Relaxed structures: Fm-3m Co2FeSi(110) on F-43m SiGe(110)

1 cell of Co2FeSi(110) on 1 of SiGe(110), with [1-10] along [1-10]; the film is strained by −1.0% and −1.0% in the plane and +1.1% along its normal. The learned potential PET-MAD placed the film on the substrate, for up to three pairs of terminations. DFT then relaxed up to 6 Å on each side of the interface, with the rest of the substrate held and the rest of the film rigid, and the same atoms of each slab alone.

The interface (12 Co, 6 Fe, 12 Ge, 2 H and 18 Si atoms), relaxed in r2SCAN+rVV10:
50
Lattice="3.9106 0 0 0 5.5305 0 0 0 48" pbc="T T F"
H 0.014 0.519 6.692
H 1.962 3.64 6.663
Si 0.007 1.399 7.9
Ge 1.963 2.748 7.915
Ge 0.007 0.002 9.835
Si 1.961 4.153 9.834
Si 0.003 1.384 11.788
Ge 1.959 2.767 11.79
Ge 0 0 13.743
Si 1.955 4.148 13.743
Si 0 1.383 15.699
Ge 1.955 2.765 15.699
Ge 0 0 17.654
Si 1.955 4.148 17.654
Si 0 1.383 19.609
Ge 1.955 2.765 19.609
Ge 0 0 21.565
Si 1.955 4.148 21.565
Si 0 1.383 23.52
Ge 1.955 2.765 23.52
Ge 3.905 0 25.471
Si 1.95 4.153 25.48
Si 3.894 1.395 27.41
Ge 1.938 2.777 27.446
Ge 3.882 0.007 29.346
Si 1.929 3.924 29.547
Co 1.91 0.01 31.325
Fe 3.872 4.027 31.315
Si 3.868 1.425 31.432
Co 1.914 2.752 31.473
Co 3.864 5.491 33.339
Fe 1.908 1.333 33.366
Co 3.865 2.758 33.387
Si 1.908 4.146 33.37
Si 3.853 1.354 35.365
Co 1.896 2.738 35.352
Fe 3.852 4.122 35.362
Co 1.896 5.506 35.355
Fe 1.9 1.358 37.339
Co 3.855 2.741 37.339
Si 1.9 4.124 37.339
Co 3.855 5.506 37.339
Si 3.855 1.358 39.337
Co 1.9 2.741 39.337
Fe 3.855 4.124 39.337
Co 1.9 5.506 39.337
Fe 1.9 1.358 41.334
Co 3.855 2.741 41.334
Si 1.9 4.124 41.334
Co 3.855 5.506 41.334

The strained slab of Fm-3m Co2FeSi(110) alone (12 Co, 6 Fe and 6 Si atoms), relaxed in r2SCAN+rVV10:
24
Lattice="3.9106 0 0 0 5.5305 0 0 0 23.04" pbc="T T F"
Si 3.622 1.453 6.529
Fe 3.622 4.219 6.535
Co 1.667 0.116 6.652
Co 1.667 2.79 6.653
Si 1.666 4.219 8.505
Co 3.622 0.061 8.573
Fe 1.666 1.453 8.564
Co 3.622 2.846 8.573
Si 3.622 1.453 10.534
Fe 3.622 4.219 10.532
Co 1.667 0.066 10.552
Co 1.666 2.841 10.552
Co 3.622 0.071 12.519
Fe 1.666 1.453 12.519
Co 3.622 2.836 12.519
Si 1.666 4.219 12.519
Co 1.666 0.071 14.516
Si 3.622 1.453 14.516
Co 1.666 2.836 14.516
Fe 3.622 4.219 14.516
Co 3.622 0.071 16.514
Fe 1.666 1.453 16.514
Co 3.622 2.836 16.514
Si 1.666 4.219 16.514
